Relaxed surfaces of CdAg4Mg8 (I4/mmm)

Miller indices refer to the conventional cell with roughly a = 9.7 Å, c = 5.6 Å. A slab's termination, or an adsorbate's site, needn't be the most stable one. Unless it was free, the lattice is the bulk crystal's, which may come from another functional.

A (100) slab (8 Ag, 2 Cd and 16 Mg atoms), relaxed in r2SCAN with the first 12 atoms held:
26
Lattice="5.5725 0 0 0 9.7292 0 0 0 22.5575" pbc="T T F"
Mg 2.786 0 9.293
Ag 1.393 2.432 9.632
Ag 4.179 2.432 9.632
Ag 1.393 7.297 9.632
Ag 4.179 7.297 9.632
Mg 0 4.865 9.972
Mg 0 0 10.493
Mg 2.786 1.572 12.065
Mg 0 2.772 12.065
Cd 2.786 4.865 12.065
Mg 0 6.957 12.065
Mg 2.786 8.158 12.065
Mg 2.786 1.774 7.021
Mg 2.786 7.955 7.021
Mg 0 3.243 7.267
Mg 0 6.486 7.267
Cd 0 0 7.423
Mg 2.786 4.865 8.31
Mg 0 0 13.691
Mg 0 4.865 14.268
Ag 1.412 2.434 14.445
Ag 4.16 2.434 14.445
Ag 1.412 7.295 14.445
Ag 4.16 7.295 14.445
Mg 2.786 0 14.986
Mg 2.786 4.865 15.221

A (100) slab (8 Ag, 2 Cd and 16 Mg atoms), relaxed in r2SCAN with the first 13 atoms held:
26
Lattice="5.5725 0 0 0 9.7292 0 0 0 22.5575" pbc="T T F"
Mg 2.786 4.865 6.087
Mg 2.786 0 6.321
Ag 1.412 2.434 6.863
Ag 4.16 2.434 6.863
Ag 1.412 7.295 6.863
Ag 4.16 7.295 6.863
Mg 0 4.865 7.04
Mg 0 0 7.616
Mg 2.786 1.572 9.243
Mg 0 2.772 9.243
Cd 2.786 4.865 9.243
Mg 0 6.957 9.243
Mg 2.786 8.158 9.243
Mg 0 0 10.708
Mg 0 4.865 11.404
Ag 1.405 2.442 11.708
Ag 4.167 2.442 11.708
Ag 1.405 7.288 11.708
Ag 4.167 7.288 11.708
Mg 2.786 0 11.86
Mg 2.786 4.865 13.031
Cd 0 0 13.798
Mg 0 3.235 14.068
Mg 0 6.494 14.068
Mg 2.786 1.704 14.238
Mg 2.786 8.025 14.238

A (100) slab with H added as an adsorbate (16 Ag, 4 Cd, 1 H and 32 Mg atoms), relaxed in r2SCAN with the first 26 atoms held:
53
Lattice="-11.1451 0 0 -5.5725 -9.7292 0 0 0 22.5575" pbc="T T F"
Mg -8.359 -4.865 6.087
Mg -2.786 -4.865 6.087
Mg -8.359 0 6.321
Mg -2.786 0 6.321
Ag -15.305 -7.295 6.863
Ag -12.557 -7.295 6.863
Ag -9.733 -7.295 6.863
Ag -6.985 -7.295 6.863
Ag -9.733 -2.434 6.863
Ag -6.985 -2.434 6.863
Ag -4.16 -2.434 6.863
Ag -1.412 -2.434 6.863
Mg -11.145 -4.865 7.04
Mg -5.573 -4.865 7.04
Mg -5.573 0 7.616
Mg 0 0 7.616
Mg -13.931 -8.158 9.243
Mg -8.359 -8.158 9.243
Mg -11.145 -6.957 9.243
Mg -5.573 -6.957 9.243
Cd -8.359 -4.865 9.243
Cd -2.786 -4.865 9.243
Mg -11.145 -2.772 9.243
Mg -5.573 -2.772 9.243
Mg -8.359 -1.572 9.243
Mg -2.786 -1.572 9.243
Mg -5.553 -0.011 10.663
Mg -0.006 -0.007 10.724
Mg -11.072 -4.864 11.399
Mg -5.589 -4.852 11.46
Ag -15.301 -7.274 11.683
Ag -12.526 -7.287 11.709
Ag -9.727 -7.298 11.704
Ag -6.975 -7.303 11.714
Ag -4.119 -2.49 11.674
Ag -9.683 -2.449 11.684
Ag -12.517 -2.454 11.787
Mg -13.926 -9.708 11.861
Ag -6.901 -2.378 11.861
Mg -2.797 -0.033 11.927
Mg -13.879 -4.911 12.879
Mg -8.327 -4.855 13.109
Cd -11.201 -9.558 13.716
Cd -11.143 -0.021 13.866
Mg -5.572 -6.544 14.051
Mg -11.133 -6.44 14.072
Mg -11.067 -3.237 14.059
Mg -5.428 -3.2 14.148
Mg -13.938 -7.983 14.24
Mg -8.38 -8.009 14.252
Mg -8.345 -1.655 14.254
Mg -2.783 -1.739 14.318
H -4.065 -2.646 15.316

A (100) slab with CO added as an adsorbate (16 Ag, 1 C, 4 Cd, 32 Mg and 1 O atoms), relaxed in r2SCAN with the first 26 atoms held:
54
Lattice="-11.1451 0 0 -5.5725 -9.7292 0 0 0 22.5575" pbc="T T F"
Mg -8.359 -4.865 6.087
Mg -2.786 -4.865 6.087
Mg -8.359 0 6.321
Mg -2.786 0 6.321
Ag -15.305 -7.295 6.863
Ag -12.557 -7.295 6.863
Ag -9.733 -7.295 6.863
Ag -6.985 -7.295 6.863
Ag -9.733 -2.434 6.863
Ag -6.985 -2.434 6.863
Ag -4.16 -2.434 6.863
Ag -1.412 -2.434 6.863
Mg -11.145 -4.865 7.04
Mg -5.573 -4.865 7.04
Mg -5.573 0 7.616
Mg 0 0 7.616
Mg -13.931 -8.158 9.243
Mg -8.359 -8.158 9.243
Mg -11.145 -6.957 9.243
Mg -5.573 -6.957 9.243
Cd -8.359 -4.865 9.243
Cd -2.786 -4.865 9.243
Mg -11.145 -2.772 9.243
Mg -5.573 -2.772 9.243
Mg -8.359 -1.572 9.243
Mg -2.786 -1.572 9.243
Mg -11.145 -9.727 10.7
Mg -5.572 -9.727 10.701
Mg -11.14 -4.862 11.412
Mg -5.577 -4.862 11.412
Ag -9.736 -7.284 11.705
Ag -6.981 -7.284 11.705
Ag -9.742 -2.441 11.72
Ag -6.976 -2.442 11.719
Ag -4.168 -2.442 11.716
Ag -1.405 -2.442 11.715
Ag -15.312 -7.285 11.773
Ag -12.55 -7.285 11.774
Mg -8.358 -0.004 11.877
Mg -2.786 -0.001 11.877
Mg -2.786 -4.839 13.015
Mg -8.359 -4.859 13.055
Cd -5.559 -0.018 13.83
Cd -0.015 -0.019 13.832
Mg -11.108 -6.48 14.071
Mg -5.61 -6.479 14.07
Mg -11.149 -3.238 14.078
Mg -5.57 -3.237 14.078
Mg -13.932 -8.063 14.248
Mg -8.36 -8.029 14.254
Mg -8.359 -1.723 14.251
Mg -2.787 -1.715 14.256
C -13.931 -7.077 16.197
O -13.933 -6.604 17.234
